Relaxed structures from a DFT study of the reaction SiHCl3(g) → SiHCl2* + Cl* (dissociative adsorption; the two halves go to the two atoms of one dimer) at whichever two nearby dimer atoms give the lowest path (bare Ge and bare Ge) on clean Si(001)-2×1, with its top two layers of Ge

They can include metastable forms and reference structures, such as a clean host or a free molecule. Learned potentials proposed many of the starting structures, and made any amorphous part.

A slab (Cl3Ge32H33Si81), relaxed in r2SCAN+rVV10 with the first 64 atoms held:
149
Lattice="15.3748 0 0 0 15.3748 0 0 0 27.5" pbc="T T F"
H 1.922 0.789 6
H 5.766 0.789 6
H 9.609 0.789 6
H 13.453 0.789 6
H 1.922 3.055 6
H 5.766 3.055 6
H 9.609 3.055 6
H 13.453 3.055 6
H 1.922 4.633 6
H 5.766 4.633 6
H 9.609 4.633 6
H 13.453 4.633 6
H 1.922 6.899 6
H 5.766 6.899 6
H 9.609 6.899 6
H 13.453 6.899 6
H 1.922 8.476 6
H 5.766 8.476 6
H 9.609 8.476 6
H 13.453 8.476 6
H 1.922 10.742 6
H 5.766 10.742 6
H 9.609 10.742 6
H 13.453 10.742 6
H 1.922 12.32 6
H 5.766 12.32 6
H 9.609 12.32 6
H 13.453 12.32 6
H 1.922 14.586 6
H 5.766 14.586 6
H 9.609 14.586 6
H 13.453 14.586 6
Si 1.922 1.922 6.968
Si 5.766 1.922 6.968
Si 9.609 1.922 6.968
Si 13.453 1.922 6.968
Si 1.922 5.766 6.968
Si 5.766 5.766 6.968
Si 9.609 5.766 6.968
Si 13.453 5.766 6.968
Si 1.922 9.609 6.968
Si 5.766 9.609 6.968
Si 9.609 9.609 6.968
Si 13.453 9.609 6.968
Si 1.922 13.453 6.968
Si 5.766 13.453 6.968
Si 9.609 13.453 6.968
Si 13.453 13.453 6.968
Si 0 1.922 8.327
Si 3.844 1.922 8.327
Si 7.687 1.922 8.327
Si 11.531 1.922 8.327
Si 0 5.766 8.327
Si 3.844 5.766 8.327
Si 7.687 5.766 8.327
Si 11.531 5.766 8.327
Si 0 9.609 8.327
Si 3.844 9.609 8.327
Si 7.687 9.609 8.327
Si 11.531 9.609 8.327
Si 0 13.453 8.327
Si 3.844 13.453 8.327
Si 7.687 13.453 8.327
Si 11.531 13.453 8.327
Si 3.882 0 9.686
Si 7.675 0 9.681
Si 11.571 0.001 9.687
Si 15.361 0 9.681
Si 3.856 3.844 9.681
Si 7.65 3.843 9.687
Si 11.548 3.841 9.678
Si 15.336 3.844 9.688
Si 3.882 7.688 9.687
Si 7.674 7.688 9.68
Si 11.571 7.688 9.686
Si 15.361 7.687 9.682
Si 3.856 11.531 9.681
Si 7.65 11.531 9.688
Si 11.543 11.53 9.682
Si 15.334 11.531 9.689
Si 1.934 0 10.978
Si 9.622 -0.001 10.977
Si 1.91 3.845 10.979
Si 9.603 3.837 10.973
Si 1.933 7.689 10.979
Si 9.622 7.687 10.975
Si 1.909 11.532 10.979
Si 9.598 11.525 10.982
Si 5.786 0.002 11.107
Si 13.475 0 11.109
Si 5.744 3.844 11.106
Si 13.431 3.845 11.11
Si 5.786 7.69 11.107
Si 13.473 7.687 11.11
Si 5.744 11.532 11.108
Si 13.429 11.529 11.111
Si 1.922 1.922 12.308
Si 9.61 1.919 12.31
Si 1.922 5.767 12.31
Si 9.616 5.759 12.293
Si 1.919 9.61 12.31
Si 9.604 9.603 12.316
Si 1.923 13.454 12.309
Si 9.614 13.452 12.304
Si 5.765 1.924 12.49
Si 13.451 1.922 12.493
Si 5.768 5.767 12.487
Si 13.448 5.766 12.495
Si 5.765 9.611 12.492
Si 13.445 9.607 12.496
Si 5.763 13.456 12.489
Si 13.453 13.453 12.492
Ge 3.792 1.788 13.842
Ge 11.478 1.791 13.848
Ge 0.052 2.055 13.843
Ge 7.736 2.066 13.845
Ge 0.051 5.628 13.844
Ge 7.756 5.635 13.809
Ge 3.797 5.898 13.842
Ge 11.472 5.909 13.844
Ge 3.791 9.478 13.842
Ge 0.048 9.743 13.844
Ge 7.736 9.751 13.846
Ge 0.053 13.317 13.843
Ge 7.743 13.333 13.83
Ge 3.792 13.587 13.845
Ge 11.48 13.591 13.844
Ge 11.472 9.466 13.854
Ge 0.972 -0.001 14.68
Ge 8.658 0.011 14.68
Ge 2.877 3.844 14.682
Ge 10.555 3.849 14.677
Ge 0.965 7.686 14.679
Ge 8.63 7.688 14.717
Ge 2.871 11.532 14.682
Ge 10.564 11.533 14.676
Ge 3.34 0.001 15.533
Ge 11.025 0.002 15.535
Ge 0.509 3.842 15.534
Ge 8.186 3.864 15.521
Ge 3.333 7.686 15.521
Ge 0.506 11.531 15.532
Ge 8.198 11.551 15.517
Ge 11.019 7.683 15.554
H 5.771 9.76 16.844
Cl 6.928 7.142 17.222
Si 6.214 8.921 17.964
Cl 7.72 9.82 18.98
Cl 4.682 8.533 19.229

A slab (Cl3Ge32H33Si81), relaxed in r2SCAN+rVV10 with the first 64 atoms held:
149
Lattice="15.3748 0 0 0 15.3748 0 0 0 27.5" pbc="T T F"
H 1.922 0.789 6
H 5.766 0.789 6
H 9.609 0.789 6
H 13.453 0.789 6
H 1.922 3.055 6
H 5.766 3.055 6
H 9.609 3.055 6
H 13.453 3.055 6
H 1.922 4.633 6
H 5.766 4.633 6
H 9.609 4.633 6
H 13.453 4.633 6
H 1.922 6.899 6
H 5.766 6.899 6
H 9.609 6.899 6
H 13.453 6.899 6
H 1.922 8.476 6
H 5.766 8.476 6
H 9.609 8.476 6
H 13.453 8.476 6
H 1.922 10.742 6
H 5.766 10.742 6
H 9.609 10.742 6
H 13.453 10.742 6
H 1.922 12.32 6
H 5.766 12.32 6
H 9.609 12.32 6
H 13.453 12.32 6
H 1.922 14.586 6
H 5.766 14.586 6
H 9.609 14.586 6
H 13.453 14.586 6
Si 1.922 1.922 6.968
Si 5.766 1.922 6.968
Si 9.609 1.922 6.968
Si 13.453 1.922 6.968
Si 1.922 5.766 6.968
Si 5.766 5.766 6.968
Si 9.609 5.766 6.968
Si 13.453 5.766 6.968
Si 1.922 9.609 6.968
Si 5.766 9.609 6.968
Si 9.609 9.609 6.968
Si 13.453 9.609 6.968
Si 1.922 13.453 6.968
Si 5.766 13.453 6.968
Si 9.609 13.453 6.968
Si 13.453 13.453 6.968
Si 0 1.922 8.327
Si 3.844 1.922 8.327
Si 7.687 1.922 8.327
Si 11.531 1.922 8.327
Si 0 5.766 8.327
Si 3.844 5.766 8.327
Si 7.687 5.766 8.327
Si 11.531 5.766 8.327
Si 0 9.609 8.327
Si 3.844 9.609 8.327
Si 7.687 9.609 8.327
Si 11.531 9.609 8.327
Si 0 13.453 8.327
Si 3.844 13.453 8.327
Si 7.687 13.453 8.327
Si 11.531 13.453 8.327
Si 3.883 0 9.688
Si 7.675 0 9.682
Si 11.568 0 9.689
Si 15.36 0 9.682
Si 3.857 3.843 9.681
Si 7.649 3.844 9.688
Si 11.545 3.842 9.68
Si 15.335 3.844 9.688
Si 3.882 7.687 9.687
Si 7.673 7.687 9.68
Si 11.57 7.687 9.686
Si 15.362 7.687 9.681
Si 3.857 11.532 9.681
Si 7.649 11.532 9.687
Si 11.547 11.533 9.678
Si 15.336 11.531 9.688
Si 1.934 0 10.978
Si 9.62 0 10.983
Si 1.91 3.845 10.978
Si 9.6 3.841 10.978
Si 1.934 7.688 10.979
Si 9.621 7.687 10.973
Si 1.911 11.531 10.978
Si 9.602 11.534 10.973
Si 5.788 0 11.109
Si 13.473 0 11.11
Si 5.744 3.843 11.108
Si 13.43 3.844 11.109
Si 5.786 7.687 11.107
Si 13.473 7.688 11.107
Si 5.744 11.531 11.108
Si 13.432 11.532 11.108
Si 1.921 1.922 12.307
Si 9.609 1.922 12.314
Si 1.92 5.766 12.309
Si 9.606 5.764 12.302
Si 1.922 9.61 12.31
Si 9.609 9.613 12.294
Si 1.921 13.453 12.308
Si 9.608 13.45 12.312
Si 5.766 1.922 12.492
Si 13.45 1.922 12.493
Si 5.765 5.765 12.492
Si 13.449 5.766 12.492
Si 5.766 9.609 12.489
Si 13.449 9.609 12.489
Si 5.766 13.452 12.493
Si 13.451 13.453 12.494
Ge 3.791 1.789 13.842
Ge 11.478 1.793 13.85
Ge 0.051 2.054 13.841
Ge 7.737 2.059 13.849
Ge 0.048 5.627 13.843
Ge 7.747 5.624 13.829
Ge 3.791 5.901 13.844
Ge 11.472 5.903 13.839
Ge 3.795 9.475 13.845
Ge 11.471 9.476 13.834
Ge 0.049 9.741 13.841
Ge 7.751 9.744 13.818
Ge 0.051 13.314 13.844
Ge 7.739 13.314 13.848
Ge 3.791 13.589 13.842
Ge 11.478 13.587 13.848
Ge 8.657 0 14.682
Ge 2.87 3.845 14.681
Ge 10.554 3.848 14.685
Ge 0.969 7.684 14.676
Ge 8.624 7.686 14.714
Ge 2.876 11.532 14.681
Ge 10.555 11.53 14.679
Ge 0.971 15.372 14.679
Ge 3.338 0.001 15.532
Ge 11.024 0.002 15.534
Ge 0.502 3.84 15.532
Ge 8.185 3.852 15.537
Ge 3.333 7.687 15.531
Ge 11.031 7.69 15.527
Ge 0.506 11.527 15.532
Ge 8.185 11.515 15.527
Cl 7.03 7.751 17.192
H 9.46 9.056 18.026
Si 8.537 8.053 18.562
Cl 9.477 6.289 18.877
Cl 7.691 8.713 20.279

A slab (Cl3Ge32H33Si81), relaxed in r2SCAN+rVV10 with the first 64 atoms held:
149
Lattice="15.3748 0 0 0 15.3748 0 0 0 27.5" pbc="T T F"
H 1.922 0.789 6
H 5.766 0.789 6
H 9.609 0.789 6
H 13.453 0.789 6
H 1.922 3.055 6
H 5.766 3.055 6
H 9.609 3.055 6
H 13.453 3.055 6
H 1.922 4.633 6
H 5.766 4.633 6
H 9.609 4.633 6
H 13.453 4.633 6
H 1.922 6.899 6
H 5.766 6.899 6
H 9.609 6.899 6
H 13.453 6.899 6
H 1.922 8.476 6
H 5.766 8.476 6
H 9.609 8.476 6
H 13.453 8.476 6
H 1.922 10.742 6
H 5.766 10.742 6
H 9.609 10.742 6
H 13.453 10.742 6
H 1.922 12.32 6
H 5.766 12.32 6
H 9.609 12.32 6
H 13.453 12.32 6
H 1.922 14.586 6
H 5.766 14.586 6
H 9.609 14.586 6
H 13.453 14.586 6
Si 1.922 1.922 6.968
Si 5.766 1.922 6.968
Si 9.609 1.922 6.968
Si 13.453 1.922 6.968
Si 1.922 5.766 6.968
Si 5.766 5.766 6.968
Si 9.609 5.766 6.968
Si 13.453 5.766 6.968
Si 1.922 9.609 6.968
Si 5.766 9.609 6.968
Si 9.609 9.609 6.968
Si 13.453 9.609 6.968
Si 1.922 13.453 6.968
Si 5.766 13.453 6.968
Si 9.609 13.453 6.968
Si 13.453 13.453 6.968
Si 0 1.922 8.327
Si 3.844 1.922 8.327
Si 7.687 1.922 8.327
Si 11.531 1.922 8.327
Si 0 5.766 8.327
Si 3.844 5.766 8.327
Si 7.687 5.766 8.327
Si 11.531 5.766 8.327
Si 0 9.609 8.327
Si 3.844 9.609 8.327
Si 7.687 9.609 8.327
Si 11.531 9.609 8.327
Si 0 13.453 8.327
Si 3.844 13.453 8.327
Si 7.687 13.453 8.327
Si 11.531 13.453 8.327
Si 3.883 0 9.688
Si 7.675 0 9.682
Si 11.569 0 9.688
Si 15.361 0 9.682
Si 3.857 3.843 9.681
Si 7.649 3.844 9.687
Si 11.546 3.842 9.678
Si 15.336 3.844 9.687
Si 3.882 7.687 9.687
Si 7.673 7.688 9.68
Si 11.57 7.687 9.685
Si 15.362 7.687 9.681
Si 3.856 11.531 9.681
Si 7.649 11.531 9.688
Si 11.545 11.532 9.679
Si 15.335 11.531 9.687
Si 1.934 0 10.978
Si 9.621 0 10.982
Si 1.91 3.844 10.978
Si 9.601 3.839 10.973
Si 1.934 7.687 10.979
Si 9.621 7.688 10.973
Si 1.909 11.53 10.978
Si 9.6 11.533 10.976
Si 5.788 0 11.109
Si 13.473 0 11.109
Si 5.743 3.845 11.108
Si 13.431 3.843 11.107
Si 5.786 7.689 11.108
Si 13.474 7.687 11.107
Si 5.743 11.531 11.108
Si 13.43 11.531 11.108
Si 1.921 1.922 12.308
Si 9.607 1.923 12.312
Si 1.92 5.765 12.311
Si 9.607 5.761 12.294
Si 1.918 9.609 12.31
Si 9.606 9.611 12.301
Si 1.92 13.452 12.308
Si 9.609 13.451 12.311
Si 5.766 1.924 12.492
Si 13.45 1.922 12.492
Si 5.764 5.767 12.491
Si 13.449 5.765 12.49
Si 5.764 9.61 12.492
Si 13.447 9.608 12.49
Si 5.766 13.453 12.493
Si 13.45 13.452 12.493
Ge 3.791 1.79 13.841
Ge 11.478 1.79 13.847
Ge 0.05 2.055 13.842
Ge 7.736 2.059 13.849
Ge 0.047 5.627 13.843
Ge 7.751 5.628 13.818
Ge 3.793 5.906 13.846
Ge 11.471 5.904 13.834
Ge 3.79 9.478 13.843
Ge 11.471 9.475 13.839
Ge 0.046 9.742 13.842
Ge 7.747 9.749 13.827
Ge 0.049 13.314 13.843
Ge 7.738 13.313 13.847
Ge 3.791 13.591 13.843
Ge 11.477 13.586 13.848
Ge 8.656 -0.001 14.681
Ge 2.876 3.848 14.68
Ge 10.556 3.848 14.679
Ge 0.962 7.685 14.678
Ge 8.622 7.688 14.716
Ge 2.87 11.534 14.679
Ge 10.555 11.53 14.686
Ge 0.968 15.372 14.677
Ge 3.336 0.004 15.53
Ge 11.023 0.001 15.532
Ge 0.506 3.841 15.532
Ge 8.185 3.859 15.527
Ge 3.328 7.692 15.532
Ge 11.028 7.687 15.528
Ge 0.501 11.529 15.532
Ge 8.185 11.521 15.535
Cl 7.039 7.644 17.18
H 9.446 6.349 18.097
Si 8.524 7.378 18.584
Cl 9.474 9.143 18.853
Cl 7.643 6.786 20.307

A slab (Cl3Ge32H33Si81), relaxed in r2SCAN+rVV10 with the first 64 atoms held:
149
Lattice="15.3748 0 0 0 15.3748 0 0 0 27.5" pbc="T T F"
H 1.922 0.789 6
H 5.766 0.789 6
H 9.609 0.789 6
H 13.453 0.789 6
H 1.922 3.055 6
H 5.766 3.055 6
H 9.609 3.055 6
H 13.453 3.055 6
H 1.922 4.633 6
H 5.766 4.633 6
H 9.609 4.633 6
H 13.453 4.633 6
H 1.922 6.899 6
H 5.766 6.899 6
H 9.609 6.899 6
H 13.453 6.899 6
H 1.922 8.476 6
H 5.766 8.476 6
H 9.609 8.476 6
H 13.453 8.476 6
H 1.922 10.742 6
H 5.766 10.742 6
H 9.609 10.742 6
H 13.453 10.742 6
H 1.922 12.32 6
H 5.766 12.32 6
H 9.609 12.32 6
H 13.453 12.32 6
H 1.922 14.586 6
H 5.766 14.586 6
H 9.609 14.586 6
H 13.453 14.586 6
Si 1.922 1.922 6.968
Si 5.766 1.922 6.968
Si 9.609 1.922 6.968
Si 13.453 1.922 6.968
Si 1.922 5.766 6.968
Si 5.766 5.766 6.968
Si 9.609 5.766 6.968
Si 13.453 5.766 6.968
Si 1.922 9.609 6.968
Si 5.766 9.609 6.968
Si 9.609 9.609 6.968
Si 13.453 9.609 6.968
Si 1.922 13.453 6.968
Si 5.766 13.453 6.968
Si 9.609 13.453 6.968
Si 13.453 13.453 6.968
Si 0 1.922 8.327
Si 3.844 1.922 8.327
Si 7.687 1.922 8.327
Si 11.531 1.922 8.327
Si 0 5.766 8.327
Si 3.844 5.766 8.327
Si 7.687 5.766 8.327
Si 11.531 5.766 8.327
Si 0 9.609 8.327
Si 3.844 9.609 8.327
Si 7.687 9.609 8.327
Si 11.531 9.609 8.327
Si 0 13.453 8.327
Si 3.844 13.453 8.327
Si 7.687 13.453 8.327
Si 11.531 13.453 8.327
Si 3.885 0 9.689
Si 7.681 0.001 9.689
Si 11.569 0 9.692
Si 15.361 0 9.685
Si 3.857 3.843 9.681
Si 7.644 3.84 9.684
Si 11.546 3.841 9.676
Si 15.343 3.841 9.684
Si 3.883 7.687 9.69
Si 7.662 7.69 9.677
Si 11.561 7.687 9.685
Si 15.364 7.688 9.681
Si 3.862 11.532 9.68
Si 7.65 11.532 9.689
Si 11.547 11.533 9.678
Si 15.343 11.532 9.686
Si 1.935 0.001 10.98
Si 9.628 0.005 10.999
Si 1.913 3.845 10.981
Si 9.596 3.834 10.964
Si 1.934 7.687 10.981
Si 9.605 7.694 10.968
Si 1.917 11.533 10.978
Si 9.604 11.534 10.975
Si 5.789 0.001 11.112
Si 13.472 0 11.115
Si 5.741 3.844 11.109
Si 13.437 3.833 11.097
Si 5.783 7.688 11.118
Si 13.468 7.688 11.098
Si 5.746 11.53 11.111
Si 13.436 11.536 11.102
Si 1.924 1.923 12.31
Si 9.615 1.935 12.331
Si 1.917 5.765 12.314
Si 9.556 5.759 12.262
Si 1.928 9.613 12.307
Si 9.584 9.614 12.295
Si 9.609 13.446 12.32
Si 1.924 13.453 12.31
Si 5.767 1.924 12.495
Si 13.455 1.924 12.5
Si 5.763 5.76 12.5
Si 13.477 5.759 12.465
Si 5.771 9.615 12.504
Si 13.478 9.611 12.477
Si 13.457 13.45 12.497
Si 5.766 13.453 12.494
Ge 11.456 5.776 13.72
Ge 3.792 1.791 13.846
Ge 0.056 2.056 13.846
Ge 0.05 5.625 13.848
Ge 7.752 5.62 13.825
Ge 11.484 9.597 13.793
Ge 0.065 9.741 13.836
Ge 7.76 9.742 13.836
Ge 0.056 13.311 13.848
Ge 3.792 13.586 13.847
Ge 11.489 1.791 13.872
Ge 7.736 2.067 13.859
Ge 3.787 5.905 13.851
Ge 3.793 9.469 13.851
Ge 7.737 13.317 13.853
Ge 11.484 13.594 13.855
Ge 8.656 0.004 14.68
Ge 2.869 3.848 14.686
Ge 10.519 3.813 14.745
Ge 0.958 7.682 14.695
Ge 2.873 11.528 14.683
Ge 10.506 11.585 14.732
Ge 0.973 15.371 14.681
Ge 8.304 7.676 14.982
Ge 10.791 7.665 15.073
Ge 3.339 0.001 15.534
Ge 11.023 -0.001 15.541
Ge 0.498 3.842 15.542
Ge 0.502 11.521 15.536
Ge 8.137 3.863 15.563
Ge 3.336 7.687 15.554
Ge 8.136 11.521 15.556
Cl 7.591 7.665 17.06
Cl 13.793 8.015 17.07
Si 11.834 7.357 17.171
Cl 11.849 5.337 17.59
H 11.229 8.032 18.336

A slab (Cl3Ge32H33Si81), relaxed in r2SCAN+rVV10 with the first 64 atoms held:
149
Lattice="15.3748 0 0 0 15.3748 0 0 0 27.5" pbc="T T F"
H 1.922 0.789 6
H 5.766 0.789 6
H 9.609 0.789 6
H 13.453 0.789 6
H 1.922 3.055 6
H 5.766 3.055 6
H 9.609 3.055 6
H 13.453 3.055 6
H 1.922 4.633 6
H 5.766 4.633 6
H 9.609 4.633 6
H 13.453 4.633 6
H 1.922 6.899 6
H 5.766 6.899 6
H 9.609 6.899 6
H 13.453 6.899 6
H 1.922 8.476 6
H 5.766 8.476 6
H 9.609 8.476 6
H 13.453 8.476 6
H 1.922 10.742 6
H 5.766 10.742 6
H 9.609 10.742 6
H 13.453 10.742 6
H 1.922 12.32 6
H 5.766 12.32 6
H 9.609 12.32 6
H 13.453 12.32 6
H 1.922 14.586 6
H 5.766 14.586 6
H 9.609 14.586 6
H 13.453 14.586 6
Si 1.922 1.922 6.968
Si 5.766 1.922 6.968
Si 9.609 1.922 6.968
Si 13.453 1.922 6.968
Si 1.922 5.766 6.968
Si 5.766 5.766 6.968
Si 9.609 5.766 6.968
Si 13.453 5.766 6.968
Si 1.922 9.609 6.968
Si 5.766 9.609 6.968
Si 9.609 9.609 6.968
Si 13.453 9.609 6.968
Si 1.922 13.453 6.968
Si 5.766 13.453 6.968
Si 9.609 13.453 6.968
Si 13.453 13.453 6.968
Si 0 1.922 8.327
Si 3.844 1.922 8.327
Si 7.687 1.922 8.327
Si 11.531 1.922 8.327
Si 0 5.766 8.327
Si 3.844 5.766 8.327
Si 7.687 5.766 8.327
Si 11.531 5.766 8.327
Si 0 9.609 8.327
Si 3.844 9.609 8.327
Si 7.687 9.609 8.327
Si 11.531 9.609 8.327
Si 0 13.453 8.327
Si 3.844 13.453 8.327
Si 7.687 13.453 8.327
Si 11.531 13.453 8.327
Si 3.884 0 9.689
Si 7.68 -0.001 9.689
Si 11.568 -0.001 9.693
Si 15.361 0 9.685
Si 3.861 3.843 9.681
Si 7.65 3.844 9.689
Si 11.547 3.842 9.678
Si 15.343 3.843 9.686
Si 3.882 7.687 9.69
Si 7.66 7.684 9.677
Si 11.56 7.687 9.685
Si 15.364 7.686 9.681
Si 3.857 11.532 9.68
Si 7.643 11.535 9.683
Si 11.545 11.534 9.676
Si 15.343 11.534 9.684
Si 1.935 0 10.981
Si 1.916 3.844 10.979
Si 9.605 3.839 10.976
Si 1.934 7.69 10.981
Si 9.605 7.679 10.967
Si 1.913 11.532 10.98
Si 9.596 11.539 10.961
Si 9.627 15.366 10.999
Si 5.788 -0.001 11.112
Si 13.471 0 11.116
Si 5.745 3.846 11.112
Si 13.436 3.838 11.102
Si 5.782 7.686 11.119
Si 13.468 7.688 11.097
Si 5.74 11.53 11.109
Si 13.437 11.544 11.095
Si 1.923 1.923 12.309
Si 9.607 1.924 12.319
Si 1.927 5.765 12.308
Si 9.583 5.759 12.297
Si 1.917 9.613 12.311
Si 9.55 9.615 12.259
Si 9.615 13.435 12.332
Si 1.925 13.453 12.311
Si 5.765 1.923 12.494
Si 13.455 1.925 12.498
Si 5.77 5.76 12.506
Si 13.478 5.765 12.477
Si 5.761 9.615 12.498
Si 13.476 9.618 12.461
Si 5.767 13.451 12.495
Si 13.455 13.451 12.502
Ge 11.451 9.603 13.709
Ge 3.791 1.793 13.847
Ge 0.055 2.058 13.847
Ge 0.063 5.631 13.838
Ge 7.762 5.632 13.839
Ge 11.486 5.782 13.795
Ge 3.786 9.474 13.849
Ge 0.05 9.748 13.842
Ge 7.749 9.753 13.825
Ge 0.056 13.313 13.848
Ge 3.793 13.587 13.847
Ge 11.481 1.783 13.854
Ge 7.736 2.053 13.854
Ge 3.791 5.91 13.853
Ge 7.735 13.301 13.857
Ge 11.488 13.583 13.872
Ge 0.974 -0.002 14.681
Ge 10.505 3.794 14.733
Ge 2.869 3.851 14.684
Ge 0.955 7.692 14.692
Ge 2.867 11.531 14.686
Ge 8.653 15.364 14.678
Ge 10.521 11.56 14.754
Ge 8.307 7.7 14.984
Ge 10.795 7.718 15.07
Ge 3.34 0.002 15.534
Ge 11.019 -0.001 15.538
Ge 0.497 3.849 15.536
Ge 0.495 11.526 15.542
Ge 8.133 3.851 15.558
Ge 3.333 7.694 15.553
Ge 8.132 11.509 15.565
Cl 13.816 7.575 17.082
Cl 7.6 7.711 17.064
Si 11.818 8.103 17.166
Cl 11.701 10.129 17.561
H 11.258 7.412 18.344

A slab (Cl3Ge32H33Si81), relaxed in r2SCAN+rVV10 with the first 64 atoms held:
149
Lattice="15.3748 0 0 0 15.3748 0 0 0 27.5" pbc="T T F"
H 1.922 0.789 6
H 5.766 0.789 6
H 9.609 0.789 6
H 13.453 0.789 6
H 1.922 3.055 6
H 5.766 3.055 6
H 9.609 3.055 6
H 13.453 3.055 6
H 1.922 4.633 6
H 5.766 4.633 6
H 9.609 4.633 6
H 13.453 4.633 6
H 1.922 6.899 6
H 5.766 6.899 6
H 9.609 6.899 6
H 13.453 6.899 6
H 1.922 8.476 6
H 5.766 8.476 6
H 9.609 8.476 6
H 13.453 8.476 6
H 1.922 10.742 6
H 5.766 10.742 6
H 9.609 10.742 6
H 13.453 10.742 6
H 1.922 12.32 6
H 5.766 12.32 6
H 9.609 12.32 6
H 13.453 12.32 6
H 1.922 14.586 6
H 5.766 14.586 6
H 9.609 14.586 6
H 13.453 14.586 6
Si 1.922 1.922 6.968
Si 5.766 1.922 6.968
Si 9.609 1.922 6.968
Si 13.453 1.922 6.968
Si 1.922 5.766 6.968
Si 5.766 5.766 6.968
Si 9.609 5.766 6.968
Si 13.453 5.766 6.968
Si 1.922 9.609 6.968
Si 5.766 9.609 6.968
Si 9.609 9.609 6.968
Si 13.453 9.609 6.968
Si 1.922 13.453 6.968
Si 5.766 13.453 6.968
Si 9.609 13.453 6.968
Si 13.453 13.453 6.968
Si 0 1.922 8.327
Si 3.844 1.922 8.327
Si 7.687 1.922 8.327
Si 11.531 1.922 8.327
Si 0 5.766 8.327
Si 3.844 5.766 8.327
Si 7.687 5.766 8.327
Si 11.531 5.766 8.327
Si 0 9.609 8.327
Si 3.844 9.609 8.327
Si 7.687 9.609 8.327
Si 11.531 9.609 8.327
Si 0 13.453 8.327
Si 3.844 13.453 8.327
Si 7.687 13.453 8.327
Si 11.531 13.453 8.327
Si 3.884 0 9.688
Si 7.68 0 9.688
Si 11.568 0 9.692
Si 15.36 0 9.685
Si 3.859 3.844 9.681
Si 7.647 3.841 9.685
Si 11.546 3.841 9.677
Si 15.343 3.842 9.685
Si 3.884 7.687 9.691
Si 7.664 7.687 9.678
Si 11.561 7.687 9.686
Si 15.364 7.687 9.682
Si 3.859 11.532 9.681
Si 7.647 11.534 9.685
Si 11.547 11.534 9.677
Si 15.343 11.533 9.685
Si 1.934 0 10.979
Si 9.626 -0.001 10.997
Si 1.913 3.846 10.98
Si 9.6 3.835 10.968
Si 1.934 7.688 10.983
Si 9.609 7.686 10.972
Si 1.913 11.531 10.98
Si 9.6 11.537 10.967
Si 5.789 0 11.111
Si 13.471 0 11.115
Si 5.745 3.844 11.11
Si 13.437 3.835 11.098
Si 5.785 7.687 11.118
Si 13.469 7.688 11.099
Si 5.744 11.531 11.109
Si 13.437 11.54 11.098
Si 1.923 1.923 12.308
Si 9.609 1.929 12.324
Si 1.923 5.766 12.314
Si 9.572 5.755 12.28
Si 1.923 9.611 12.314
Si 9.57 9.619 12.279
Si 9.609 13.442 12.323
Si 1.924 13.453 12.309
Si 5.767 1.923 12.493
Si 13.453 1.925 12.499
Si 5.772 5.759 12.501
Si 13.477 5.76 12.472
Si 5.772 9.616 12.5
Si 13.476 9.616 12.47
Si 5.767 13.453 12.494
Si 13.453 13.451 12.499
Ge 3.792 1.79 13.844
Ge 0.055 2.056 13.844
Ge 7.76 5.628 13.833
Ge 11.472 5.777 13.76
Ge 3.795 5.904 13.849
Ge 3.796 9.474 13.848
Ge 11.47 9.6 13.757
Ge 0.054 9.743 13.849
Ge 7.759 9.747 13.832
Ge 0.055 13.314 13.846
Ge 3.793 13.587 13.844
Ge 11.482 1.79 13.862
Ge 7.734 2.063 13.858
Ge 0.054 5.628 13.851
Ge 7.737 13.311 13.855
Ge 11.482 13.589 13.862
Ge 8.656 0.001 14.678
Ge 2.874 3.848 14.685
Ge 10.505 3.803 14.739
Ge 0.973 7.686 14.686
Ge 2.875 11.529 14.685
Ge 10.507 11.575 14.74
Ge 0.974 15.373 14.681
Ge 8.304 7.688 14.988
Ge 10.792 7.689 15.071
Ge 3.341 0.001 15.534
Ge 11.022 0.001 15.539
Ge 0.504 3.84 15.54
Ge 3.343 7.689 15.545
Ge 0.504 11.53 15.541
Ge 8.133 3.86 15.564
Ge 8.133 11.517 15.563
Cl 7.564 7.688 17.049
H 13.382 7.721 16.98
Si 11.908 7.716 17.14
Cl 11.418 6.047 18.224
Cl 11.404 9.419 18.167
